Relaxed structures from a DFT study of interstitial H in amorphous In-Ga oxide (In:Ga = 2:1)

They can include metastable forms and reference structures, such as a clean host or a free molecule. Learned potentials proposed many of the starting structures, and made any amorphous part.

A periodic cell (Ga24HIn48O108, charge +1), relaxed in r2SCAN:
181
Lattice="13.2815 0 0 0 13.2815 0 0 0 13.2815" pbc="T T T"
O 3.261 0.593 0.14
O 10.044 8.413 0.07
O 8.303 4.964 0.213
O 12.739 9.181 0.175
Ga 7.081 11.991 0.169
In 8.592 1.486 0.268
Ga 1.737 1.662 0.266
O 5.472 3.889 0.252
In 10.022 6.251 0.298
In 0.159 11.14 0.261
O 8.832 12.668 0.328
In 3.65 11.946 0.383
In 12.01 0.794 0.493
In 4.899 1.853 0.52
In 3.282 4.896 0.6
O 6.938 7.74 0.627
In 3.313 8.629 0.561
Ga 12.68 4.167 0.659
O 4.411 6.679 0.735
O 0.065 2.404 0.758
O 2.175 10.624 0.904
O 2.893 2.899 1.2
O 5.51 12.072 1.191
O 10.426 1.783 1.314
Ga 6.995 4.303 1.314
O 12.185 6.764 1.392
In 8.527 8.749 1.545
O 11.728 12.282 1.572
O 7.689 10.714 1.689
O 7.675 2.623 1.789
In 11.817 8.748 2.001
O 4.649 9.257 1.988
In 9.565 11.808 2.153
O 11.946 4.257 2.343
O 9.647 6.889 2.302
O 2.06 8.059 2.287
In 5.606 7.367 2.403
O 2.576 5.107 2.52
O 5.095 1.463 2.563
O 13.232 10.394 2.569
O 6.624 5.461 2.697
O 10.095 9.744 2.68
In 5.812 10.774 2.814
In 2.028 10.06 2.956
In 10.631 2.821 3.072
Ga 2.731 3.273 3.135
O 8.829 0.166 3.246
In 7.041 1.203 3.223
O 2.314 1.289 3.324
Ga 12.392 11.871 3.331
In 11.429 5.971 3.385
Ga 2.591 6.699 3.407
O 7.26 8.248 3.406
O 3.591 11.434 3.612
In 4.014 0.169 3.766
In 8.276 6.311 3.769
O 9.623 4.629 3.914
O 4.332 6.933 4.029
O 11.925 7.954 4.025
O 6.189 12.646 4.017
O 12.242 1.698 4.081
O 1.205 3.35 4.221
O 10.752 11.716 4.166
Ga 0.771 1.363 4.301
O 4.181 3.693 4.313
O 0.449 12.602 4.363
O 1.37 6.486 4.775
O 5.813 10.115 4.818
O 6.923 2.44 4.893
In 10.566 9.518 4.881
O 9.924 2.191 5.04
O 1.887 9.738 5.003
In 9.696 0.013 5.114
Ga 7.347 8.931 5.189
Ga 0.817 4.775 5.279
O 12.274 5.179 5.266
In 5.09 5.433 5.257
O 9.055 7.82 5.291
Ga 5.147 2.534 5.38
In 8.492 3.7 5.511
O 7.224 5.489 5.526
In 0.285 8.179 5.533
O 8.227 10.607 5.511
O 12.642 10.081 5.59
Ga 6.715 11.799 5.564
O 4.431 0.904 5.695
In 3.781 10.649 5.666
Ga 0.757 11.235 5.686
Ga 11.716 1.984 5.86
O 0.625 1.511 6.253
H 1.108 2.357 6.427
O 11.236 0.329 6.483
O 2.203 11.936 6.61
O 8.149 12.882 6.554
O 5.106 3.663 6.849
O 3.772 5.995 6.802
O 6.81 8.191 6.825
Ga 11.512 5.686 6.867
O 11.929 7.528 6.896
O 10.338 10.038 6.932
O 5.363 11.709 6.884
O 1.32 4.111 6.952
O 9.768 5.064 6.958
O 4.124 9.136 6.954
In 8.322 6.722 7.109
O 11.68 3.21 7.255
Ga 8.905 11.112 7.315
Ga 3.225 7.64 7.391
O 1.411 7.876 7.367
O 8.34 2.855 7.533
In 4.716 0.235 7.736
In 1.328 0.112 7.905
In 3.263 4.255 7.894
Ga 10.983 8.742 7.999
O 2.983 1.36 8.128
In 5.851 9.609 8.074
O 13.076 11.933 8.114
Ga 9.996 3.468 8.161
In 8.342 0.766 8.398
In 6.514 3.602 8.481
O 7.651 10.578 8.533
In 11.499 13.279 8.502
O 6.249 1.418 8.561
In 0.066 3.416 8.598
O 12.309 5.498 8.579
O 7.293 5.62 8.606
O 9.639 7.615 8.568
O 9.724 12.203 8.694
In 0.138 7.269 8.886
O 10.235 1.658 9.019
O 4 7.553 9.107
O 13.204 1.246 9.198
O 12.341 9.065 9.224
O 4.759 4.526 9.424
O 2.055 3.475 9.455
In 5.693 6.511 9.535
O 4.884 10.455 9.655
In 0.283 10.756 9.746
O 9.958 4.166 9.873
O 4.359 13.129 9.932
O 2.175 10.009 9.991
O 6.65 8.394 10.136
In 3 1.563 10.237
O 1.497 6.434 10.17
O 1.671 12.722 10.235
O 7.885 0.052 10.323
In 8.433 11.364 10.346
Ga 3.405 11.484 10.297
In 8.645 7.967 10.359
O 6.791 3.274 10.628
O 12.686 3.793 10.61
In 11.357 5.533 10.683
In 2.793 8.082 10.67
O 9.668 9.738 10.702
In 6.173 1.06 10.808
In 10.924 2.458 10.907
Ga 0.382 0.553 11.157
In 1.462 4.514 11.179
O 12.235 7.305 11.333
Ga 5.571 9.883 11.267
Ga 5.083 4.085 11.351
O 9.393 6.327 11.38
O 4.531 2.251 11.478
In 8.302 4.448 11.453
O 6.167 5.765 11.493
O 12.556 11.002 11.539
O 11.873 0.786 11.644
O 1.512 2.007 11.674
O 3.421 4.853 11.847
In 11.352 9.227 11.801
O 7.006 10.883 11.922
O 9.186 2.567 11.951
O 4.663 8.387 11.984
O 4.045 10.958 11.964
O 1.938 7.994 12.517
Ga 5.762 7.041 12.732
O 11.323 4.762 12.775
O 6.563 0.721 12.908
In 0.188 7.122 13.07
O 0.63 13.173 13.122
O 0.895 5.08 13.177

A periodic cell (Ga24HIn48O108, charge +1), relaxed in HSE06:
181
Lattice="13.2815 0 0 0 13.2815 0 0 0 13.2815" pbc="T T T"
O 9.981 8.384 0.035
O 3.262 0.595 0.173
O 8.291 4.945 0.192
O 12.702 9.203 0.197
In 0.168 11.136 0.25
Ga 7.082 11.984 0.161
In 8.606 1.482 0.274
Ga 1.741 1.674 0.259
O 5.457 3.868 0.273
In 9.982 6.255 0.282
In 3.654 11.947 0.358
O 8.819 12.675 0.35
In 12.014 0.798 0.493
In 4.912 1.832 0.523
Ga 12.677 4.179 0.647
In 3.338 4.868 0.614
O 6.94 7.735 0.631
In 3.311 8.609 0.583
O 0.059 2.409 0.732
O 4.415 6.678 0.737
O 2.186 10.634 0.904
O 2.886 2.894 1.217
O 5.508 12.04 1.169
O 10.433 1.77 1.341
Ga 6.995 4.289 1.309
O 12.227 6.801 1.43
In 8.532 8.744 1.55
O 11.723 12.293 1.577
O 7.698 10.703 1.695
O 7.657 2.6 1.77
In 11.865 8.763 2.046
O 4.665 9.249 1.984
In 9.561 11.803 2.159
O 11.95 4.269 2.333
O 9.652 6.871 2.294
O 2.085 8.079 2.313
In 5.62 7.362 2.4
O 2.593 5.109 2.51
O 5.109 1.432 2.555
O 13.254 10.412 2.577
O 6.651 5.466 2.675
O 10.116 9.738 2.668
In 5.813 10.772 2.807
In 2.046 10.077 2.953
In 10.663 2.833 3.078
Ga 2.737 3.28 3.147
In 7.047 1.199 3.228
O 8.814 0.14 3.262
Ga 12.388 11.88 3.322
O 2.332 1.301 3.369
In 11.436 5.979 3.371
Ga 2.601 6.695 3.408
O 7.268 8.236 3.406
O 3.59 11.445 3.633
In 4.024 0.173 3.776
In 8.285 6.307 3.765
O 9.63 4.628 3.918
O 4.348 6.907 4.016
O 11.922 7.955 4.047
O 6.189 12.64 4.011
O 12.262 1.733 4.101
O 1.225 3.365 4.24
O 10.752 11.711 4.165
Ga 0.783 1.378 4.327
O 4.204 3.699 4.309
O 0.435 12.612 4.362
O 1.373 6.492 4.771
O 5.812 10.117 4.806
O 6.929 2.449 4.88
In 10.576 9.514 4.881
O 9.928 2.19 5.027
O 1.894 9.747 4.992
In 9.699 0.013 5.11
Ga 7.349 8.931 5.183
Ga 0.817 4.785 5.29
O 12.278 5.19 5.263
In 5.091 5.435 5.267
O 9.048 7.819 5.287
Ga 5.159 2.543 5.38
In 8.497 3.7 5.503
O 7.223 5.484 5.512
In 0.294 8.18 5.538
O 8.213 10.608 5.521
O 12.656 10.074 5.594
Ga 6.709 11.795 5.556
O 4.456 0.911 5.695
In 3.778 10.648 5.674
Ga 0.766 11.234 5.657
Ga 11.708 1.992 5.866
O 0.631 1.511 6.27
H 1.11 2.352 6.447
O 11.229 0.337 6.478
O 8.161 12.883 6.548
O 2.181 11.929 6.619
O 3.782 5.997 6.809
O 6.812 8.205 6.821
O 5.095 3.661 6.854
Ga 11.511 5.679 6.866
O 11.939 7.516 6.896
O 10.334 10.024 6.921
O 5.355 11.722 6.873
O 1.318 4.122 6.965
O 9.765 5.07 6.962
O 4.127 9.139 6.963
In 8.309 6.727 7.101
O 11.675 3.212 7.262
Ga 8.908 11.108 7.308
Ga 3.238 7.641 7.408
O 1.424 7.859 7.357
O 8.337 2.864 7.527
In 4.716 0.25 7.731
In 1.316 0.098 7.925
In 3.261 4.265 7.898
Ga 10.984 8.729 7.988
O 2.969 1.34 8.136
In 5.858 9.627 8.059
Ga 9.99 3.474 8.158
O 13.059 11.943 8.166
In 8.334 0.764 8.381
In 6.508 3.61 8.475
O 7.65 10.581 8.524
In 11.488 13.28 8.489
O 6.251 1.427 8.552
In 0.065 3.415 8.607
O 12.306 5.5 8.583
O 7.253 5.63 8.57
O 9.615 7.634 8.554
O 9.723 12.198 8.684
In 0.145 7.256 8.854
O 10.221 1.649 9.006
O 3.973 7.524 9.136
O 13.189 1.255 9.191
O 12.355 9.039 9.198
O 4.756 4.526 9.42
O 2.05 3.495 9.458
In 5.689 6.517 9.548
O 4.878 10.429 9.645
In 0.263 10.729 9.752
O 9.974 4.149 9.876
O 4.362 13.125 9.905
O 2.163 10.02 9.996
In 3 1.559 10.229
O 1.46 6.473 10.205
O 6.659 8.379 10.159
O 1.674 12.737 10.229
O 7.867 0.039 10.29
In 8.427 11.359 10.328
Ga 3.409 11.486 10.276
In 8.653 7.966 10.36
O 6.797 3.286 10.619
O 12.681 3.797 10.613
In 11.357 5.528 10.701
In 2.777 8.106 10.688
O 9.657 9.74 10.71
In 6.178 1.059 10.796
In 10.929 2.436 10.88
Ga 0.387 0.551 11.159
In 1.459 4.542 11.176
Ga 5.071 4.082 11.329
O 9.37 6.302 11.35
Ga 5.569 9.887 11.262
O 12.185 7.313 11.37
O 4.542 2.241 11.45
In 8.321 4.416 11.451
O 6.122 5.768 11.498
O 12.555 10.969 11.542
O 11.883 0.793 11.651
O 1.527 1.987 11.668
In 11.319 9.228 11.837
O 3.407 4.813 11.867
O 7.006 10.891 11.907
O 4.054 10.986 11.938
O 9.216 2.55 11.96
O 4.654 8.406 11.998
O 1.924 8.02 12.536
Ga 5.758 7.058 12.731
O 11.308 4.798 12.792
O 6.563 0.72 12.891
In 0.17 7.135 13.066
O 0.62 13.163 13.123
O 0.865 5.099 13.152

A periodic cell (Ga24HIn48O108, charge -1), relaxed in r2SCAN:
181
Lattice="13.2815 0 0 0 13.2815 0 0 0 13.2815" pbc="T T T"
O 5.646 3.829 0.119
O 10.196 8.45 0.092
O 12.879 9.131 0.056
In 3.616 11.97 0.082
Ga 7.07 12.013 0.135
O 8.386 4.967 0.188
In 0.197 11.142 0.236
O 3.246 0.621 0.33
In 8.613 1.502 0.284
In 10.094 6.256 0.263
O 8.817 12.689 0.338
Ga 1.742 1.72 0.364
In 4.899 1.908 0.511
In 3.015 5.115 0.528
In 12.007 0.809 0.569
O 7.028 7.739 0.593
In 3.369 8.607 0.576
Ga 12.636 4.134 0.663
O 4.538 6.586 0.768
O 2.257 10.563 0.78
O 0.065 2.407 0.868
O 5.43 11.989 1.037
O 2.919 3.033 1.188
Ga 7.061 4.302 1.269
O 12.183 6.725 1.322
O 10.432 1.839 1.354
In 8.57 8.768 1.516
O 11.636 12.287 1.557
O 7.676 10.729 1.679
O 7.718 2.639 1.812
In 11.787 8.752 1.847
O 4.724 9.201 1.982
In 9.536 11.816 2.167
O 9.689 6.887 2.278
O 2.116 8.115 2.307
O 11.94 4.287 2.353
In 5.663 7.327 2.406
O 13.243 10.446 2.416
O 5.117 1.501 2.55
O 2.518 5.22 2.52
O 6.708 5.449 2.657
O 10.108 9.754 2.665
In 5.762 10.814 2.744
In 2.026 10.126 2.873
In 10.685 2.829 3.144
Ga 2.753 3.405 3.134
In 7.049 1.249 3.248
O 8.813 0.176 3.27
Ga 12.384 11.897 3.268
O 2.324 1.435 3.388
In 11.474 6.008 3.396
O 7.306 8.239 3.368
Ga 2.634 6.783 3.458
O 3.603 11.475 3.536
In 3.978 0.224 3.717
In 8.324 6.307 3.751
O 9.671 4.646 3.949
O 12.005 8.002 3.891
O 6.176 12.66 3.96
O 12.285 1.736 4.109
O 4.388 6.954 4.051
O 10.763 11.729 4.144
O 0.491 12.6 4.224
O 1.253 3.498 4.289
O 4.218 3.801 4.295
Ga 0.831 1.583 4.453
O 1.438 6.568 4.833
O 5.801 10.122 4.763
O 6.927 2.488 4.917
In 10.645 9.472 4.861
O 1.927 9.725 4.912
In 9.733 0.025 5.113
O 9.962 2.183 5.087
Ga 7.371 8.943 5.122
O 12.314 5.317 5.317
O 9.072 7.844 5.257
Ga 5.136 2.615 5.369
Ga 0.847 4.881 5.392
In 5.107 5.51 5.357
In 8.537 3.714 5.526
O 7.255 5.507 5.515
O 12.686 10.121 5.489
O 8.206 10.617 5.478
Ga 0.81 11.252 5.506
Ga 6.732 11.814 5.494
O 4.468 0.956 5.648
In 0.298 8.209 5.555
In 3.791 10.652 5.591
Ga 11.83 1.901 5.948
O 0.472 1.537 6.325
O 2.234 11.989 6.399
O 8.165 12.885 6.543
O 11.205 0.275 6.55
O 11.763 7.719 6.679
O 6.777 8.172 6.731
O 5.402 11.721 6.836
O 5.068 3.73 6.861
Ga 11.525 5.87 6.907
O 3.814 6.124 6.886
O 10.384 10.13 6.866
O 9.809 5.121 6.964
O 4.066 9.215 6.994
O 1.321 4.422 7.107
In 8.345 6.753 7.079
O 11.707 3.246 7.264
Ga 8.934 11.145 7.275
O 1.345 7.93 7.425
O 8.385 2.891 7.537
Ga 3.163 7.735 7.498
In 1.283 0.111 7.692
In 4.791 0.269 7.673
In 5.9 9.659 7.921
In 3.236 4.439 8.021
Ga 10.979 8.82 7.978
Ga 10.051 3.5 8.142
O 2.991 1.114 8.165
O 13.196 11.865 8.209
In 8.405 0.791 8.385
In 0.199 3.19 8.431
O 6.307 1.452 8.495
In 6.518 3.621 8.459
O 9.567 7.745 8.522
O 7.729 10.5 8.487
O 7.309 5.634 8.556
O 12.217 5.88 8.626
In 11.555 13.173 8.557
O 9.732 12.189 8.713
H 2.647 11.124 8.921
O 10.294 1.639 9.004
O 13.237 1.144 9.223
In 0.243 7.499 9.2
O 4.044 7.606 9.179
O 12.164 9.197 9.323
O 2.139 3.263 9.413
O 4.793 4.578 9.456
In 5.757 6.536 9.529
O 5.149 10.452 9.608
In 0.588 10.768 9.84
O 9.936 4.162 9.862
O 1.569 6.08 10.042
Ga 3.686 11.526 10.037
O 4.554 13.178 9.964
O 7.896 0.054 10.291
In 2.981 1.408 10.266
O 6.713 8.338 10.277
O 1.469 8.968 10.274
In 8.395 11.352 10.32
O 12.684 3.737 10.397
In 8.721 7.998 10.394
O 6.811 3.271 10.594
In 11.404 5.516 10.578
O 1.711 12.747 10.566
In 6.226 1.113 10.809
O 9.642 9.786 10.844
In 10.945 2.458 10.876
In 2.863 7.527 10.859
In 1.438 4.264 11.144
Ga 5.619 9.766 11.237
Ga 0.375 0.536 11.266
O 12.332 7.268 11.274
Ga 5.108 4.072 11.406
In 8.335 4.442 11.437
O 9.47 6.337 11.365
O 4.514 2.231 11.475
O 6.227 5.746 11.48
O 12.649 11.101 11.53
In 11.504 9.275 11.623
O 11.885 0.835 11.728
O 3.938 10.836 11.74
O 1.512 2.044 11.76
O 3.421 4.851 11.817
O 9.195 2.541 11.931
O 6.975 10.885 11.908
O 4.679 8.326 12.036
O 11.349 4.709 12.698
Ga 5.843 6.992 12.75
O 2.191 7.314 12.805
O 6.572 0.731 12.915
In 0.188 7.058 13.028
O 0.841 4.963 13.121
O 0.629 13.203 13.268

A periodic cell (Ga24HIn48O108, charge -1), relaxed in HSE06:
181
Lattice="13.2815 0 0 0 13.2815 0 0 0 13.2815" pbc="T T T"
O 5.646 3.798 0.118
O 10.168 8.426 0.096
O 12.843 9.141 0.051
In 3.618 11.972 0.09
Ga 7.066 12.015 0.125
O 8.396 4.939 0.176
In 0.195 11.133 0.23
O 3.247 0.624 0.32
In 8.633 1.498 0.288
In 10.079 6.256 0.259
Ga 1.755 1.741 0.361
O 8.802 12.696 0.36
In 4.916 1.883 0.51
In 3.018 5.102 0.536
In 12.011 0.819 0.581
O 7.034 7.711 0.591
In 3.372 8.6 0.604
Ga 12.649 4.153 0.668
O 4.526 6.586 0.762
O 2.258 10.573 0.784
O 0.067 2.415 0.852
O 5.431 11.98 1.031
O 2.921 3.032 1.21
Ga 7.064 4.286 1.255
O 12.206 6.744 1.333
O 10.439 1.831 1.389
In 8.558 8.761 1.515
O 11.617 12.303 1.562
O 7.674 10.718 1.677
O 7.695 2.609 1.787
In 11.766 8.745 1.838
O 4.77 9.188 1.954
In 9.524 11.809 2.171
O 9.697 6.867 2.278
O 2.152 8.144 2.336
O 11.955 4.302 2.358
In 5.675 7.308 2.394
O 13.228 10.442 2.392
O 5.119 1.467 2.541
O 2.541 5.231 2.522
O 6.733 5.446 2.633
O 10.102 9.749 2.656
In 5.759 10.81 2.737
In 1.999 10.15 2.873
Ga 2.781 3.421 3.148
In 7.046 1.238 3.244
In 10.716 2.846 3.155
O 8.786 0.141 3.287
Ga 12.366 11.885 3.255
O 2.344 1.457 3.438
In 11.482 6.018 3.393
O 7.307 8.222 3.367
Ga 2.648 6.791 3.466
O 3.586 11.482 3.541
In 3.98 0.224 3.734
In 8.331 6.3 3.746
O 11.993 8.004 3.891
O 9.679 4.644 3.958
O 4.409 6.932 4.04
O 6.162 12.654 3.958
O 12.316 1.787 4.13
O 10.752 11.719 4.142
O 0.474 12.564 4.205
O 1.292 3.54 4.315
O 4.254 3.803 4.296
Ga 0.855 1.657 4.483
O 1.442 6.588 4.834
O 5.782 10.122 4.752
O 6.942 2.486 4.898
In 10.651 9.459 4.859
O 1.914 9.732 4.902
In 9.733 0.023 5.106
O 9.968 2.177 5.07
Ga 7.366 8.939 5.113
O 12.326 5.34 5.329
O 9.061 7.839 5.254
Ga 5.161 2.617 5.371
Ga 0.856 4.912 5.418
In 5.115 5.509 5.364
In 8.544 3.709 5.519
O 7.256 5.5 5.503
O 12.683 10.104 5.504
O 8.174 10.615 5.491
Ga 0.795 11.249 5.494
Ga 6.714 11.806 5.484
In 0.296 8.209 5.569
In 3.768 10.643 5.587
O 4.49 0.962 5.653
Ga 11.833 1.904 5.954
O 0.479 1.536 6.334
O 2.212 11.978 6.399
O 11.205 0.278 6.533
O 8.178 12.883 6.542
O 11.761 7.72 6.685
O 6.776 8.189 6.728
O 5.388 11.728 6.83
O 5.078 3.723 6.864
Ga 11.52 5.878 6.916
O 3.81 6.107 6.879
O 10.357 10.112 6.853
O 9.808 5.13 6.971
O 4.059 9.204 6.984
O 1.33 4.417 7.123
In 8.331 6.757 7.073
O 11.708 3.244 7.272
Ga 8.924 11.143 7.272
O 1.348 7.899 7.426
O 8.387 2.901 7.529
Ga 3.168 7.719 7.504
In 1.282 0.109 7.693
In 4.794 0.283 7.673
In 5.892 9.693 7.879
In 3.255 4.417 8.013
Ga 10.963 8.815 7.975
Ga 10.049 3.509 8.135
O 2.986 1.102 8.171
O 13.192 11.88 8.223
In 8.401 0.789 8.37
In 0.205 3.181 8.437
O 6.316 1.46 8.481
In 6.523 3.627 8.465
O 7.271 5.647 8.531
O 9.535 7.76 8.516
O 7.712 10.516 8.487
In 11.549 13.176 8.531
O 12.199 5.906 8.64
O 9.741 12.178 8.706
H 2.66 11.163 8.913
O 10.281 1.626 8.987
O 13.216 1.153 9.198
In 0.234 7.513 9.198
O 4.022 7.552 9.191
O 12.146 9.19 9.319
O 2.142 3.273 9.415
O 4.796 4.561 9.456
In 5.749 6.528 9.557
O 5.129 10.381 9.601
In 0.575 10.796 9.845
O 9.957 4.144 9.865
O 4.572 13.176 9.931
Ga 3.72 11.523 10.024
O 1.527 6.127 10.119
O 1.466 9.007 10.226
O 7.887 0.042 10.26
In 2.982 1.405 10.261
In 8.403 11.349 10.307
O 12.688 3.738 10.398
In 8.729 7.984 10.402
O 6.725 8.297 10.359
O 6.832 3.273 10.593
In 11.412 5.511 10.59
O 1.696 12.769 10.559
In 6.235 1.109 10.796
In 10.958 2.432 10.84
In 2.838 7.592 10.862
O 9.633 9.777 10.853
In 1.442 4.279 11.141
Ga 5.634 9.759 11.242
Ga 0.383 0.54 11.3
O 12.308 7.28 11.284
O 4.529 2.213 11.447
Ga 5.104 4.06 11.411
In 8.364 4.407 11.442
O 9.464 6.313 11.351
O 6.185 5.736 11.494
O 12.649 11.091 11.532
In 11.498 9.277 11.615
O 11.898 0.851 11.743
O 3.968 10.88 11.736
O 1.522 2.045 11.76
O 3.407 4.801 11.841
O 9.242 2.525 11.944
O 6.982 10.897 11.892
O 4.661 8.347 12.049
O 11.365 4.749 12.715
Ga 5.828 7.009 12.741
O 2.167 7.376 12.8
O 6.575 0.722 12.893
In 0.177 7.064 13.017
O 0.851 4.978 13.125
O 0.618 13.193 13.274

A periodic cell (Ga24In48O108), relaxed in r2SCAN:
180
Lattice="13.2815 0 0 0 13.2815 0 0 0 13.2815" pbc="T T T"
O 10.163 8.434 0.108
O 12.838 9.101 0.08
Ga 7.066 12.016 0.148
O 5.618 3.874 0.158
O 8.386 4.952 0.19
In 0.134 11.104 0.237
O 3.272 0.6 0.26
In 8.632 1.489 0.301
Ga 1.771 1.685 0.277
In 10.078 6.245 0.26
O 8.833 12.662 0.314
In 12.021 0.759 0.47
In 4.904 1.917 0.535
In 3.028 5.068 0.534
In 3.627 11.936 0.457
Ga 12.627 4.094 0.632
O 7.001 7.73 0.587
In 3.316 8.609 0.595
O 0.079 2.355 0.74
O 4.479 6.614 0.766
O 2.173 10.547 0.857
O 2.903 2.988 1.172
O 5.51 12.092 1.189
O 10.472 1.783 1.335
Ga 7.061 4.31 1.287
O 12.141 6.689 1.316
In 8.546 8.746 1.535
O 11.703 12.269 1.531
O 7.686 10.71 1.66
O 7.719 2.637 1.816
In 11.765 8.717 1.879
O 4.731 9.244 1.926
In 9.552 11.803 2.151
O 11.95 4.229 2.33
O 9.654 6.881 2.275
O 2.098 8.095 2.326
In 5.641 7.346 2.394
O 2.515 5.172 2.516
O 13.185 10.395 2.468
O 5.089 1.507 2.578
O 6.687 5.464 2.665
O 10.09 9.736 2.681
In 5.819 10.779 2.792
In 1.952 10.092 2.937
In 10.69 2.779 3.131
Ga 2.742 3.354 3.137
O 8.792 0.161 3.242
In 7.03 1.235 3.241
Ga 12.382 11.882 3.298
O 2.32 1.39 3.418
In 11.447 5.95 3.382
Ga 2.615 6.742 3.448
O 7.263 8.262 3.391
O 3.559 11.46 3.528
In 3.991 0.2 3.767
In 8.305 6.313 3.762
O 9.661 4.63 3.925
O 11.958 7.946 3.9
O 4.368 6.951 4.028
O 6.153 12.657 4.01
O 12.292 1.702 4.126
O 10.737 11.738 4.122
O 1.245 3.457 4.296
O 4.206 3.773 4.296
O 0.48 12.55 4.298
Ga 0.834 1.552 4.496
O 1.402 6.533 4.802
O 5.748 10.11 4.79
O 6.925 2.475 4.914
In 10.596 9.449 4.869
O 1.883 9.699 4.967
In 9.678 0.004 5.108
O 9.951 2.164 5.068
Ga 7.307 8.937 5.177
O 12.29 5.276 5.31
In 5.104 5.491 5.306
O 9.017 7.837 5.271
Ga 5.138 2.601 5.375
Ga 0.826 4.853 5.377
In 8.537 3.701 5.518
O 7.241 5.495 5.517
In 0.24 8.158 5.529
O 12.626 10.073 5.504
O 8.147 10.617 5.507
In 3.76 10.625 5.607
Ga 0.751 11.205 5.6
Ga 6.681 11.812 5.552
O 4.455 0.954 5.689
Ga 11.804 1.871 5.947
O 0.457 1.511 6.381
O 11.153 0.258 6.545
O 2.205 11.898 6.508
O 8.126 12.889 6.562
O 11.698 7.685 6.667
O 3.803 6.12 6.825
O 6.747 8.207 6.811
O 5.078 3.727 6.857
Ga 11.492 5.836 6.892
O 10.296 10.106 6.879
O 5.341 11.707 6.873
O 9.778 5.09 6.961
O 4.035 9.196 7.015
O 1.315 4.406 7.09
In 8.296 6.739 7.078
O 11.701 3.213 7.271
Ga 8.848 11.124 7.308
O 1.295 7.858 7.376
O 8.377 2.864 7.545
Ga 3.115 7.711 7.455
In 1.287 0.062 7.734
In 4.796 0.257 7.703
In 3.251 4.448 7.958
Ga 10.903 8.778 7.957
Ga 10.044 3.48 8.142
In 5.787 9.643 8.08
O 13.115 11.824 8.123
O 2.991 1.115 8.178
In 8.394 0.78 8.396
In 0.21 3.151 8.402
O 6.29 1.451 8.544
In 6.521 3.619 8.467
O 9.494 7.729 8.527
O 7.566 10.637 8.535
In 11.517 13.144 8.539
O 7.293 5.634 8.583
O 12.187 5.858 8.612
O 9.699 12.154 8.727
O 10.31 1.611 9.002
O 3.971 7.535 9.14
In 0.208 7.479 9.157
O 0.026 1.039 9.275
O 12.088 9.139 9.304
O 2.135 3.335 9.387
O 4.776 4.544 9.45
In 5.699 6.525 9.495
O 4.665 10.442 9.655
In 0.342 10.67 9.777
O 9.946 4.135 9.865
O 4.537 13.254 10.048
O 1.512 6.132 10.086
O 6.579 8.461 10.105
O 1.492 9.028 10.101
In 3.111 1.62 10.207
O 7.928 0.087 10.329
O 1.77 12.37 10.309
O 12.699 3.709 10.372
In 8.586 7.977 10.364
In 8.392 11.375 10.361
Ga 3.558 11.735 10.417
O 6.828 3.309 10.614
In 11.388 5.512 10.564
In 2.82 7.608 10.832
In 6.273 1.154 10.859
In 10.966 2.428 10.874
O 9.546 9.736 10.852
In 1.411 4.314 11.122
Ga 0.441 0.431 11.165
Ga 5.482 9.855 11.244
O 9.429 6.352 11.347
O 12.296 7.267 11.279
Ga 5.127 4.123 11.432
In 8.374 4.426 11.444
O 4.571 2.29 11.525
O 6.186 5.814 11.464
O 12.527 11.041 11.532
O 11.923 0.772 11.645
O 1.574 1.913 11.647
In 11.387 9.216 11.688
O 3.397 4.832 11.818
O 9.221 2.518 11.94
O 6.891 10.931 11.878
O 4.631 8.357 12.017
O 3.985 10.941 12.01
O 11.341 4.696 12.671
Ga 5.779 7.029 12.754
O 2.136 7.384 12.764
O 6.589 0.748 12.949
In 0.158 7.034 13.029
O 0.838 4.945 13.118
O 0.671 13.116 13.093
